Relaxed structures from a DFT study of OH on Te's site in free-standing monolayer 2H-MoTe2

They can include metastable forms and reference structures, such as a clean host or a free molecule. Learned potentials proposed many of the starting structures, and made any amorphous part.

A slab (HMo36OTe71, charge -2, net moment 1 μB), relaxed in HSE06:
109
Lattice="21.0747 0 0 -10.5374 18.2512 0 0 0 20" pbc="T T F"
Te 0.003 2.026 7.83
Te 7.06 2.017 8.246
Te -0.004 8.107 8.233
Te 3.515 8.136 8.25
Te -6.998 14.171 8.246
Te 7.005 14.182 8.25
Te -5.279 17.243 8.238
Te 5.271 17.244 8.233
Te 10.544 2.024 8.277
Te 14.037 2.033 8.258
Te 3.503 2.098 8.274
Te 17.565 2.097 8.262
Te -1.814 5.034 8.262
Te 1.792 5.054 8.252
Te 5.286 5.084 8.268
Te 8.786 5.062 8.3
Te 12.283 5.069 8.301
Te 15.769 5.092 8.25
Te -3.522 8.121 8.258
Te 7.021 8.115 8.301
Te 10.533 8.115 8.301
Te 14.046 8.122 8.301
Te -1.757 11.149 8.28
Te -5.261 11.15 8.277
Te 1.754 11.153 8.277
Te 5.265 11.156 8.281
Te 8.777 11.156 8.302
Te 12.303 11.154 8.299
Te -3.512 14.197 8.281
Te 0.001 14.195 8.265
Te 3.512 14.198 8.278
Te 10.534 14.174 8.268
Te -8.846 17.211 8.274
Te -1.758 17.237 8.281
Te 1.76 17.241 8.279
Te 8.813 17.215 8.252
Mo -0.036 0.306 9.91
Mo -1.485 2.886 9.904
Mo 1.474 2.92 9.91
Mo 3.499 0.008 9.993
Mo 14.073 0.006 10.048
Mo 17.564 0.011 9.989
Mo 5.362 3.051 10.047
Mo 15.743 3.099 10.043
Mo -0.007 6.077 9.989
Mo 3.551 6.139 10.044
Mo 17.482 6.11 10.043
Mo -1.749 9.103 10.047
Mo 1.744 9.11 10.047
Mo 8.752 15.15 10.044
Mo 12.334 15.125 10.047
Mo 5.277 15.228 10.047
Mo 7.005 0.001 10.05
Mo 10.539 0.005 10.064
Mo 8.794 3.013 10.073
Mo 12.292 3.02 10.072
Mo 7.029 6.079 10.076
Mo 10.532 6.085 10.084
Mo 14.046 6.086 10.075
Mo -5.249 9.139 10.072
Mo 5.244 9.137 10.071
Mo 8.776 9.129 10.084
Mo 12.29 9.13 10.084
Mo -6.993 12.17 10.073
Mo -3.515 12.164 10.064
Mo 0 12.175 10.057
Mo 3.512 12.168 10.063
Mo 7.003 12.184 10.071
Mo 10.544 12.167 10.076
Mo -5.279 15.226 10.05
Mo -1.746 15.204 10.058
Mo 1.75 15.207 10.057
O 0.001 2.028 11.204
Te 3.4 2.078 11.713
Te 17.669 2.075 11.722
Te -1.743 4.955 11.721
Te 1.722 4.975 11.733
Te -8.881 17.31 11.714
Te 8.846 17.316 11.733
Te 5.258 5.07 11.847
Te -0.004 8.051 11.82
Te -1.75 11.136 11.833
Te 1.748 11.14 11.835
Te -3.519 14.208 11.834
Te 0.002 14.195 11.85
Te 3.52 14.21 11.834
Te 10.532 14.206 11.847
Te -1.771 17.237 11.834
Te 1.775 17.241 11.834
Te -5.326 17.271 11.821
Te 5.32 17.272 11.82
Te 7.031 2.006 11.871
Te 10.545 2.015 11.865
Te 14.069 2.021 11.853
Te 8.777 5.053 11.858
Te 12.292 5.059 11.856
Te 15.797 5.075 11.863
Te -3.496 8.099 11.853
Te 3.49 8.115 11.86
Te 7.008 8.112 11.855
Te 10.532 8.115 11.87
Te 14.059 8.119 11.856
Te -5.253 11.154 11.865
Te 5.257 11.16 11.858
Te 8.772 11.168 11.855
Te 12.306 11.166 11.858
Te -7.002 14.202 11.871
Te 7.011 14.214 11.861
H 0.008 2.023 12.17

A slab (HMo36OTe71, charge -2, net moment 3 μB), relaxed in HSE06:
109
Lattice="21.0747 0 0 -10.5374 18.2512 0 0 0 20" pbc="T T F"
Te 0 2.028 7.894
Te 7.078 2.018 8.251
Te 10.554 2.022 8.299
Te 14.032 2.012 8.266
Te 3.525 2.104 8.287
Te 17.549 2.057 8.256
Te -1.828 5.041 8.286
Te 1.789 5.066 8.256
Te 5.287 5.085 8.292
Te 8.793 5.062 8.315
Te 12.296 5.066 8.316
Te 15.784 5.077 8.292
Te -0.014 8.111 8.258
Te 3.509 8.135 8.266
Te 7.022 8.111 8.316
Te 10.538 8.111 8.322
Te 14.051 8.125 8.315
Te -3.53 8.161 8.251
Te 5.256 11.142 8.298
Te 8.769 11.147 8.315
Te -5.272 11.17 8.298
Te -1.76 11.161 8.297
Te 1.748 11.151 8.291
Te 12.296 11.156 8.315
Te -7.002 14.187 8.265
Te -3.509 14.204 8.291
Te 0.001 14.195 8.283
Te 3.508 14.187 8.297
Te 6.991 14.154 8.251
Te 10.542 14.172 8.292
Te -8.799 17.211 8.256
Te -1.747 17.237 8.297
Te 1.763 17.23 8.291
Te 5.277 17.224 8.258
Te 8.842 17.188 8.286
Te -5.261 17.25 8.257
Mo 0.039 0.257 9.925
Mo -1.552 2.879 9.925
Mo 1.514 2.946 9.925
Mo 3.506 0.01 10.005
Mo 17.575 0 10.005
Mo -0.006 6.072 10.005
Mo 7.024 0.012 10.066
Mo 5.388 3.038 10.062
Mo 8.799 3.014 10.089
Mo 12.309 3.017 10.089
Mo 15.747 3.03 10.059
Mo 3.533 6.14 10.059
Mo 7.037 6.082 10.092
Mo 10.542 6.077 10.101
Mo 14.046 6.094 10.092
Mo -3.568 6.189 10.061
Mo -1.766 9.117 10.065
Mo 1.741 9.114 10.065
Mo 5.241 9.125 10.089
Mo 8.774 9.125 10.101
Mo 12.298 9.132 10.1
Mo -5.254 9.154 10.088
Mo -7.011 12.192 10.088
Mo -3.516 12.181 10.081
Mo 0 12.176 10.075
Mo 3.503 12.157 10.081
Mo 6.993 12.165 10.089
Mo 10.531 12.158 10.092
Mo 8.719 15.108 10.061
Mo -8.741 15.164 10.059
Mo -5.271 15.228 10.065
Mo -1.748 15.205 10.075
Mo 1.749 15.204 10.075
Mo 5.281 15.204 10.066
Mo 0.014 18.248 10.081
Mo 3.531 18.243 10.065
O 0.001 2.027 11.143
Te 3.42 2.085 11.728
Te -1.759 4.96 11.728
Te 8.878 17.289 11.728
Te 17.657 2.039 11.756
Te 1.719 4.981 11.756
Te -0.014 8.054 11.83
Te -8.838 17.313 11.756
Te -5.311 17.278 11.83
Te 5.326 17.253 11.83
Te 7.047 2.007 11.896
Te 10.555 2.013 11.877
Te 14.064 2.002 11.879
Te 5.258 5.068 11.854
Te 8.784 5.053 11.875
Te 12.305 5.057 11.874
Te 15.813 5.061 11.853
Te -3.505 8.141 11.896
Te 3.484 8.112 11.879
Te 7.009 8.108 11.874
Te 10.538 8.111 11.882
Te 14.064 8.122 11.875
Te -1.754 11.148 11.851
Te 1.741 11.137 11.857
Te 5.249 11.145 11.876
Te -5.265 11.175 11.876
Te 8.766 11.16 11.875
Te 12.299 11.169 11.874
Te -7.009 14.22 11.878
Te -3.518 14.216 11.857
Te 0 14.195 11.868
Te 3.517 14.199 11.851
Te 6.997 14.186 11.896
Te 10.543 14.205 11.853
Te -1.761 17.238 11.851
Te 1.778 17.232 11.857
H 0 2.027 12.106

A slab (HMo36OTe71, charge -2, net moment 1 μB), relaxed in HSE06:
109
Lattice="21.0747 0 0 -10.5374 18.2512 0 0 0 20" pbc="T T F"
Te -0.007 2.028 7.844
Te 7.074 2.018 8.238
Te 17.547 2.052 8.236
Te -0.011 8.107 8.242
Te -3.525 8.156 8.241
Te 6.992 14.161 8.238
Te -8.809 17.223 8.246
Te 5.273 17.225 8.242
Te -5.265 17.25 8.243
Te 10.553 2.024 8.285
Te 14.031 2.012 8.251
Te 3.52 2.102 8.274
Te -1.818 5.024 8.279
Te 1.791 5.048 8.256
Te 5.288 5.086 8.278
Te 8.793 5.064 8.3
Te 12.298 5.069 8.299
Te 15.79 5.077 8.278
Te 3.51 8.136 8.252
Te 7.022 8.114 8.301
Te 10.539 8.114 8.31
Te 14.053 8.126 8.299
Te 1.749 11.149 8.279
Te 5.259 11.145 8.286
Te -5.272 11.169 8.286
Te -1.759 11.158 8.284
Te 8.771 11.151 8.301
Te 12.296 11.159 8.3
Te -7.002 14.19 8.251
Te -3.51 14.203 8.277
Te -0.001 14.194 8.27
Te 3.507 14.188 8.283
Te 10.54 14.179 8.281
Te -1.75 17.237 8.283
Te 1.76 17.23 8.275
Te 8.843 17.203 8.275
Mo 0.034 0.303 9.911
Mo -1.542 2.844 9.911
Mo 1.487 2.908 9.913
Mo 3.506 0.012 9.994
Mo 17.569 0.004 9.993
Mo 5.385 3.04 10.048
Mo 15.748 3.03 10.043
Mo -0.002 6.072 9.994
Mo 3.54 6.144 10.047
Mo -3.558 6.178 10.048
Mo 8.717 15.121 10.048
Mo -8.739 15.166 10.046
Mo 7.019 0.012 10.051
Mo 8.796 3.016 10.074
Mo 12.308 3.022 10.073
Mo 7.038 6.085 10.078
Mo 10.544 6.076 10.085
Mo 14.048 6.095 10.076
Mo -1.759 9.114 10.053
Mo 1.74 9.111 10.053
Mo 5.244 9.127 10.075
Mo 8.772 9.129 10.086
Mo 12.302 9.135 10.086
Mo -5.252 9.15 10.075
Mo -7.013 12.193 10.075
Mo -3.516 12.179 10.067
Mo 0 12.174 10.062
Mo 3.504 12.158 10.068
Mo 6.998 12.172 10.075
Mo 10.532 12.16 10.078
Mo -5.27 15.23 10.052
Mo -1.75 15.205 10.061
Mo 1.748 15.206 10.061
Mo 5.279 15.207 10.052
Mo 0.012 18.248 10.066
Mo 3.526 18.242 10.05
O -0.01 2.029 11.191
Te 17.651 2.035 11.75
Te 3.419 2.083 11.717
Te -1.751 4.943 11.71
Te 1.723 4.966 11.734
Te -8.846 17.325 11.744
Te 8.878 17.303 11.714
Te 5.262 5.07 11.841
Te 15.816 5.06 11.838
Te -0.011 8.051 11.822
Te -1.753 11.145 11.838
Te 1.743 11.137 11.843
Te -3.518 14.215 11.844
Te 3.516 14.201 11.838
Te 10.54 14.211 11.837
Te -1.764 17.239 11.837
Te 1.774 17.232 11.844
Te -5.313 17.278 11.819
Te 5.321 17.254 11.818
Te 7.045 2.007 11.881
Te 10.554 2.016 11.86
Te 14.063 2.003 11.863
Te 8.785 5.054 11.861
Te 12.307 5.059 11.86
Te -3.501 8.135 11.88
Te 3.486 8.114 11.868
Te 7.01 8.11 11.862
Te 10.539 8.113 11.865
Te 14.066 8.121 11.862
Te 5.252 11.149 11.862
Te -5.265 11.173 11.861
Te 8.768 11.163 11.862
Te 12.299 11.171 11.862
Te -7.009 14.223 11.867
Te -0.001 14.195 11.852
Te 6.998 14.194 11.882
H -0.017 2.029 12.156

A slab (HMo36OTe71, net moment 1 μB), relaxed in r2SCAN+rVV10:
109
Lattice="21.2375 0 0 -10.6187 18.3922 0 0 0 20" pbc="T T F"
Te 0 2.157 7.946
Te 3.502 2.082 8.324
Te 17.736 2.082 8.324
Te -1.786 5.154 8.311
Te 1.786 5.154 8.311
Te 0 8.22 8.348
Te 10.619 14.175 8.315
Te 7.059 2.047 8.39
Te 10.619 2.044 8.399
Te 14.179 2.047 8.39
Te 5.311 5.119 8.365
Te 8.847 5.098 8.407
Te 12.391 5.098 8.407
Te 15.927 5.119 8.365
Te 10.619 8.149 8.41
Te -3.544 8.195 8.384
Te 3.545 8.195 8.384
Te 7.076 8.162 8.408
Te 14.162 8.163 8.407
Te -5.318 11.244 8.4
Te 5.319 11.244 8.401
Te 8.841 11.197 8.415
Te 12.397 11.197 8.415
Te -1.775 11.266 8.393
Te 1.776 11.266 8.393
Te -7.117 14.298 8.384
Te -3.565 14.321 8.404
Te 0 14.325 8.393
Te 3.565 14.32 8.404
Te 7.117 14.298 8.385
Te -8.92 17.371 8.371
Te -5.339 17.377 8.352
Te -1.779 17.381 8.392
Te 1.78 17.381 8.392
Te 5.34 17.376 8.353
Te 8.921 17.371 8.371
Mo 0 0.429 10.02
Mo -1.582 3.052 10.014
Mo 1.583 3.052 10.014
Mo 3.502 0.035 10.112
Mo 17.736 0.035 10.112
Mo 0 6.149 10.104
H 10.619 16.06 10.141
Mo 10.619 0.005 10.189
Mo 5.257 3.087 10.153
Mo 8.836 3.054 10.193
Mo 12.402 3.054 10.192
Mo 15.981 3.087 10.152
Mo -3.537 6.127 10.153
Mo 3.538 6.127 10.153
Mo 7.063 6.115 10.193
Mo 10.619 6.114 10.206
Mo 14.175 6.115 10.192
Mo -5.307 9.198 10.195
Mo -1.763 9.206 10.171
Mo 1.763 9.206 10.171
Mo 5.308 9.198 10.195
Mo 8.849 9.162 10.209
Mo 12.389 9.162 10.209
Mo 10.619 12.222 10.203
Mo -3.554 12.27 10.191
Mo 0 12.282 10.186
Mo 3.555 12.269 10.192
Mo 7.087 12.261 10.199
Mo 14.151 12.261 10.199
Mo -1.779 15.343 10.186
Mo 1.779 15.343 10.186
Mo 8.946 15.253 10.173
Mo 12.292 15.253 10.173
Mo -5.366 15.353 10.175
Mo 5.367 15.353 10.176
Mo -3.578 18.389 10.172
Mo 3.579 18.388 10.172
O 0 2.211 11.008
Te 3.368 2.086 11.879
Te 17.87 2.086 11.879
Te -1.712 5.04 11.891
Te 1.712 5.04 11.891
Te 0 8.151 11.95
Te -8.965 17.481 11.853
Te 8.966 17.481 11.853
Te 7.016 2.045 11.959
Te 10.619 2.039 11.986
Te 14.222 2.045 11.958
Te 5.27 5.096 11.973
Te 8.834 5.089 11.991
Te 12.404 5.089 11.991
Te 15.968 5.096 11.972
Te 10.619 8.146 12.009
Te -3.518 8.157 11.966
Te 3.518 8.157 11.966
Te 7.061 8.152 11.995
Te 14.177 8.152 11.994
Te -5.31 11.243 11.993
Te -1.77 11.246 11.974
Te 1.77 11.247 11.974
Te 5.311 11.243 11.993
Te 8.838 11.208 11.996
Te 12.401 11.208 11.996
Te -7.122 14.33 11.982
Te -3.574 14.333 11.966
Te 0 14.325 11.979
Te 3.574 14.333 11.967
Te 7.123 14.33 11.983
Te -5.39 17.411 11.952
Te -1.795 17.387 11.973
Te 1.795 17.387 11.973
Te 5.391 17.411 11.953
Te 10.619 14.216 12.054

A slab (HMo36OTe71, net moment 1 μB), relaxed in HSE06:
109
Lattice="21.0747 0 0 -10.5374 18.2512 0 0 0 20" pbc="T T F"
Te 0 2.148 7.96
Te 3.473 2.062 8.332
Te 17.602 2.062 8.332
Te -1.771 5.116 8.317
Te 1.772 5.116 8.317
Te 10.538 14.068 8.325
Te 7.004 2.029 8.395
Te 10.538 2.027 8.401
Te 14.072 2.029 8.395
Te 5.271 5.079 8.365
Te 8.78 5.057 8.41
Te 12.296 5.057 8.409
Te 15.804 5.079 8.365
Te -3.517 8.132 8.387
Te 3.518 8.132 8.388
Te 7.022 8.098 8.409
Te 10.538 8.085 8.412
Te 14.053 8.098 8.409
Te 0 8.159 8.35
Te 8.772 11.11 8.419
Te 12.304 11.11 8.419
Te -5.276 11.155 8.402
Te -1.761 11.179 8.397
Te 1.762 11.179 8.396
Te 5.277 11.155 8.402
Te -7.059 14.184 8.385
Te -3.538 14.21 8.41
Te 0 14.215 8.396
Te 3.539 14.21 8.41
Te 7.06 14.184 8.385
Te -8.852 17.234 8.386
Te -5.297 17.241 8.355
Te -1.765 17.247 8.396
Te 1.766 17.247 8.396
Te 5.298 17.241 8.355
Te 8.853 17.234 8.386
Mo 0 0.436 10.023
Mo -1.573 3.033 10.016
Mo 1.574 3.033 10.016
Mo 3.484 0.031 10.114
Mo 17.592 0.031 10.114
Mo 5.215 3.066 10.149
Mo 15.86 3.066 10.149
Mo 0 6.108 10.103
Mo 3.514 6.079 10.149
Mo 17.561 6.079 10.149
H 10.538 15.934 10.14
Mo 10.538 0.006 10.185
Mo 8.77 3.029 10.188
Mo 12.305 3.029 10.188
Mo 7.008 6.066 10.187
Mo 10.538 6.067 10.201
Mo 14.067 6.065 10.187
Mo -5.267 9.127 10.19
Mo -1.748 9.135 10.167
Mo 1.748 9.135 10.167
Mo 5.268 9.128 10.19
Mo 8.781 9.089 10.204
Mo 12.294 9.09 10.204
Mo 10.538 12.126 10.198
Mo -3.528 12.172 10.188
Mo 0.001 12.189 10.183
Mo 3.528 12.172 10.188
Mo 7.029 12.165 10.195
Mo 14.047 12.165 10.195
Mo 8.869 15.125 10.171
Mo 12.207 15.124 10.171
Mo -5.328 15.235 10.173
Mo -1.763 15.224 10.183
Mo 1.764 15.224 10.183
Mo 5.329 15.235 10.173
Mo -3.551 18.243 10.169
Mo 3.552 18.243 10.169
O 0 2.202 11.01
Te -8.893 17.336 11.84
Te 8.894 17.336 11.84
Te 6.962 2.028 11.945
Te 14.114 2.028 11.945
Te 3.347 2.069 11.87
Te 17.729 2.069 11.87
Te -1.701 5.007 11.881
Te 1.702 5.007 11.882
Te 0 8.092 11.941
Te -5.345 17.274 11.947
Te 5.345 17.274 11.947
Te 10.538 2.023 11.976
Te 8.766 5.049 11.978
Te 12.309 5.049 11.978
Te 5.232 5.057 11.963
Te 15.844 5.057 11.963
Te -3.491 8.094 11.953
Te 3.492 8.094 11.953
Te 7.007 8.087 11.982
Te 10.538 8.082 11.997
Te 14.068 8.087 11.981
Te 8.769 11.119 11.983
Te 12.307 11.119 11.983
Te -5.268 11.153 11.983
Te -1.756 11.16 11.963
Te 1.757 11.16 11.963
Te 5.269 11.153 11.983
Te 10.538 14.104 12.04
Te -7.064 14.213 11.977
Te -3.546 14.221 11.954
Te 0 14.214 11.97
Te 3.547 14.221 11.954
Te 7.065 14.214 11.977
Te -1.779 17.253 11.963
Te 1.78 17.253 11.963

A slab (HMo36OTe71, charge +1), relaxed in HSE06:
109
Lattice="21.0747 0 0 -10.5374 18.2512 0 0 0 20" pbc="T T F"
Te 0.005 2.024 8.029
Te 3.51 2.045 8.231
Te 17.574 2.045 8.231
Te -1.766 5.05 8.232
Te 1.775 5.05 8.231
Te -8.798 17.23 8.23
Te 8.807 17.229 8.231
Te 7.027 2.033 8.278
Te 10.542 2.03 8.288
Te 14.058 2.033 8.279
Te 5.281 5.071 8.268
Te 8.788 5.07 8.291
Te 12.296 5.069 8.291
Te 15.803 5.071 8.268
Te -3.513 8.101 8.278
Te 0.005 8.105 8.257
Te 3.523 8.101 8.279
Te 7.034 8.108 8.291
Te 10.542 8.108 8.294
Te 14.05 8.108 8.291
Te -5.269 11.147 8.288
Te -1.754 11.146 8.283
Te 1.764 11.147 8.282
Te 5.279 11.147 8.288
Te 8.787 11.146 8.291
Te 12.296 11.146 8.291
Te -7.029 14.19 8.278
Te -3.512 14.191 8.282
Te 0.005 14.192 8.282
Te 3.521 14.19 8.283
Te 7.038 14.19 8.279
Te 10.542 14.182 8.268
Te -5.266 17.235 8.256
Te -1.752 17.238 8.282
Te 1.763 17.238 8.283
Te 5.276 17.235 8.257
Mo 3.482 0.016 10.013
Mo 17.602 0.016 10.014
Mo 0.005 0.113 9.956
Mo -1.651 2.979 9.956
Mo 1.66 2.98 9.956
Mo 0.005 6.04 10.014
Mo 7.011 0.003 10.059
Mo 10.542 0.002 10.072
Mo 14.073 0.003 10.06
Mo 5.243 3.044 10.052
Mo 8.778 3.041 10.075
Mo 12.305 3.041 10.075
Mo 15.841 3.045 10.052
Mo 3.507 6.05 10.052
Mo 7.023 6.077 10.076
Mo 10.542 6.082 10.083
Mo 14.061 6.076 10.076
Mo 17.575 6.051 10.052
Mo -5.262 9.114 10.075
Mo -1.748 9.102 10.059
Mo 1.757 9.103 10.06
Mo 5.273 9.114 10.075
Mo 8.787 9.121 10.083
Mo 12.296 9.121 10.083
Mo -7.027 12.168 10.075
Mo -3.513 12.161 10.071
Mo 0.005 12.16 10.068
Mo 3.522 12.16 10.072
Mo 7.036 12.169 10.075
Mo 10.542 12.171 10.075
Mo -5.279 15.218 10.059
Mo -1.755 15.208 10.068
Mo 1.765 15.208 10.069
Mo 5.289 15.218 10.06
Mo 8.807 15.229 10.052
Mo 12.278 15.229 10.051
O 0.004 2.024 11.01
Te 3.424 2.032 11.794
Te 7 2.027 11.848
Te 14.084 2.028 11.848
Te 17.66 2.033 11.795
Te -1.713 4.982 11.794
Te 1.722 4.981 11.795
Te -3.496 8.081 11.848
Te 0.005 8.06 11.831
Te 3.505 8.08 11.847
Te -7.038 14.216 11.847
Te 7.048 14.216 11.848
Te -8.83 17.31 11.795
Te -5.306 17.257 11.831
Te 5.315 17.257 11.832
Te 8.84 17.31 11.795
Te 10.542 2.026 11.862
Te 5.257 5.056 11.854
Te 8.78 5.064 11.867
Te 12.304 5.064 11.868
Te 15.826 5.057 11.855
Te 7.025 8.104 11.868
Te 10.542 8.108 11.875
Te 14.059 8.104 11.867
Te -5.266 11.149 11.861
Te -1.751 11.135 11.85
Te 1.76 11.136 11.851
Te 5.275 11.149 11.861
Te 8.787 11.156 11.867
Te 12.297 11.156 11.868
Te -3.52 14.199 11.851
Te 0.005 14.192 11.855
Te 3.529 14.199 11.851
Te 10.542 14.21 11.854
Te -1.764 17.24 11.851
Te 1.774 17.241 11.851
H 0.004 2.025 11.971

A slab (HMo36OTe71, net moment 1 μB), relaxed in HSE06:
109
Lattice="21.0747 0 0 -10.5374 18.2512 0 0 0 20" pbc="T T F"
Te -0.003 1.905 7.979
Te 3.468 2.027 8.312
Te 17.6 2.026 8.312
Te -0.003 8.227 8.265
Te -8.785 17.175 8.302
Te -5.276 17.228 8.345
Te 5.268 17.227 8.345
Te 8.778 17.175 8.302
Te 6.994 2.032 8.39
Te 10.534 2.033 8.394
Te 14.074 2.032 8.39
Te -1.725 5.037 8.377
Te 1.718 5.037 8.377
Te 5.249 5.061 8.356
Te 8.773 5.059 8.396
Te 12.295 5.059 8.396
Te 15.819 5.061 8.356
Te -3.494 8.107 8.383
Te 3.488 8.108 8.382
Te 7.008 8.091 8.403
Te 10.534 8.087 8.397
Te 14.06 8.091 8.403
Te -5.27 11.14 8.384
Te 5.264 11.14 8.384
Te 8.774 11.119 8.392
Te 12.294 11.119 8.392
Te -1.767 11.185 8.39
Te 1.76 11.185 8.39
Te 10.534 14.142 8.351
Te -7.026 14.164 8.372
Te -3.519 14.203 8.382
Te -0.004 14.217 8.379
Te 3.512 14.203 8.382
Te 7.02 14.164 8.372
Te -1.763 17.249 8.387
Te 1.756 17.249 8.387
H -0.003 3.817 9.937
Mo -0.004 0.079 9.998
Mo -1.542 2.813 10.036
Mo 1.535 2.814 10.036
Mo 5.186 3.045 10.144
Mo 15.882 3.044 10.144
Mo 3.51 6.056 10.142
Mo 17.558 6.055 10.142
Mo -0.003 6.324 10.115
Mo 8.801 15.186 10.132
Mo 12.267 15.186 10.132
Mo -7.065 18.245 10.098
Mo 7.058 18.245 10.098
Mo 10.534 0.01 10.176
Mo 8.762 3.037 10.179
Mo 12.305 3.037 10.179
Mo 6.996 6.048 10.176
Mo 14.072 6.048 10.176
Mo 10.534 6.067 10.188
Mo -5.249 9.118 10.176
Mo -1.725 9.137 10.159
Mo 1.719 9.137 10.158
Mo 5.242 9.118 10.175
Mo 8.777 9.098 10.185
Mo 12.291 9.098 10.185
Mo 7.021 12.148 10.173
Mo 10.534 12.145 10.169
Mo 14.047 12.148 10.173
Mo -3.536 12.18 10.173
Mo -0.004 12.201 10.171
Mo 3.529 12.18 10.172
Mo -5.29 15.219 10.155
Mo -1.762 15.22 10.171
Mo 1.755 15.221 10.171
Mo 5.284 15.219 10.154
Mo -3.55 18.246 10.16
Mo 3.543 18.246 10.159
O -0.004 1.847 10.99
Te -1.67 4.95 11.83
Te 1.663 4.951 11.83
Te 3.352 2.009 11.897
Te 6.955 2.029 11.935
Te 14.113 2.029 11.935
Te 17.716 2.009 11.897
Te -3.475 8.076 11.938
Te 3.468 8.077 11.938
Te -1.765 11.171 11.946
Te 1.758 11.17 11.945
Te -7.05 14.203 11.938
Te 7.043 14.203 11.938
Te 10.534 14.186 11.943
Te -8.857 17.284 11.865
Te -5.331 17.254 11.929
Te 5.324 17.254 11.929
Te 8.85 17.283 11.865
Te 10.534 2.03 11.965
Te 5.213 5.043 11.957
Te 15.854 5.043 11.958
Te 8.761 5.055 11.97
Te 12.307 5.054 11.97
Te 6.998 8.086 11.958
Te 10.534 8.09 11.977
Te 14.07 8.086 11.958
Te -0.003 8.178 12.021
Te -5.27 11.144 11.966
Te 5.263 11.144 11.966
Te 8.777 11.135 11.962
Te 12.291 11.135 11.963
Te -3.534 14.215 11.951
Te -0.003 14.217 11.964
Te 3.527 14.215 11.951
Te -1.78 17.252 11.952
Te 1.773 17.252 11.952

A slab (HMo36OTe71, net moment 1 μB), relaxed in HSE06:
109
Lattice="21.0747 0 0 -10.5374 18.2512 0 0 0 20" pbc="T T F"
Te -0.043 2.004 8.06
Te -1.775 5.115 8.212
Te -8.753 17.2 8.213
Te 3.488 2.039 8.253
Te 7.016 2.035 8.295
Te 10.535 2.035 8.303
Te 14.056 2.035 8.297
Te 17.57 2.042 8.271
Te 1.753 5.044 8.253
Te 5.266 5.069 8.287
Te 8.779 5.073 8.306
Te 12.293 5.073 8.309
Te 15.802 5.084 8.282
Te -3.519 8.127 8.29
Te 0.004 8.126 8.272
Te 3.514 8.101 8.295
Te 7.026 8.109 8.306
Te 10.536 8.111 8.309
Te 14.047 8.117 8.303
Te 5.273 11.148 8.303
Te 12.297 11.148 8.303
Te -5.266 11.155 8.297
Te -1.754 11.16 8.293
Te 1.761 11.156 8.294
Te 8.784 11.152 8.308
Te -7.016 14.183 8.289
Te -3.506 14.195 8.293
Te 0.003 14.198 8.295
Te 3.515 14.192 8.298
Te 7.034 14.198 8.297
Te 10.547 14.185 8.281
Te -5.255 17.234 8.272
Te -1.752 17.241 8.294
Te 1.755 17.241 8.298
Te 5.251 17.227 8.253
Te 8.797 17.237 8.27
Mo 0.099 0.03 9.971
Mo 3.496 0.003 10.03
Mo 1.64 2.975 9.973
Mo -1.679 3.116 9.971
Mo -0.006 6.069 10.03
Mo 6.994 18.232 10.036
Mo 7.019 0.003 10.073
Mo 10.535 0.006 10.085
Mo 5.23 3.041 10.067
Mo 8.769 3.045 10.089
Mo 12.297 3.042 10.089
Mo 15.821 3.067 10.066
Mo -3.498 6.085 10.062
Mo 3.492 6.051 10.067
Mo 7.014 6.078 10.089
Mo 10.534 6.085 10.096
Mo 14.059 6.091 10.087
Mo -5.269 9.131 10.086
Mo -1.752 9.125 10.072
Mo 1.756 9.119 10.073
Mo 5.265 9.114 10.089
Mo 8.781 9.123 10.096
Mo 12.293 9.125 10.095
Mo -7.02 12.165 10.086
Mo -3.51 12.169 10.083
Mo 0.003 12.168 10.082
Mo 3.516 12.164 10.085
Mo 7.026 12.17 10.088
Mo 10.547 12.172 10.087
Mo -8.773 15.221 10.062
Mo -5.268 15.214 10.072
Mo -1.754 15.212 10.081
Mo 1.757 15.21 10.083
Mo 5.272 15.226 10.074
Mo 8.811 15.21 10.066
Mo 3.528 18.247 10.074
O -0.044 2.003 10.98
Te 3.405 2.025 11.807
Te 17.653 2.045 11.787
Te 1.7 4.979 11.807
Te -1.726 5.051 11.843
Te 0.003 8.084 11.844
Te -8.784 17.274 11.841
Te -5.292 17.254 11.844
Te 8.841 17.307 11.788
H -0.041 2.005 11.94
Te 6.991 2.029 11.859
Te 10.535 2.031 11.874
Te 14.08 2.031 11.858
Te 5.243 5.055 11.865
Te 8.772 5.067 11.879
Te 12.302 5.069 11.875
Te 15.828 5.073 11.863
Te -3.503 8.105 11.859
Te 3.496 8.082 11.86
Te 7.018 8.106 11.879
Te 10.537 8.112 11.885
Te 14.056 8.113 11.879
Te -1.752 11.148 11.865
Te 1.757 11.145 11.867
Te -5.263 11.157 11.875
Te 5.27 11.15 11.874
Te 8.785 11.162 11.875
Te 12.298 11.158 11.878
Te -7.026 14.208 11.859
Te -3.515 14.203 11.865
Te 0.002 14.197 11.869
Te 3.522 14.2 11.865
Te 7.043 14.221 11.857
Te 10.551 14.213 11.863
Te -1.763 17.243 11.867
Te 1.765 17.244 11.864
Te 5.285 17.247 11.87
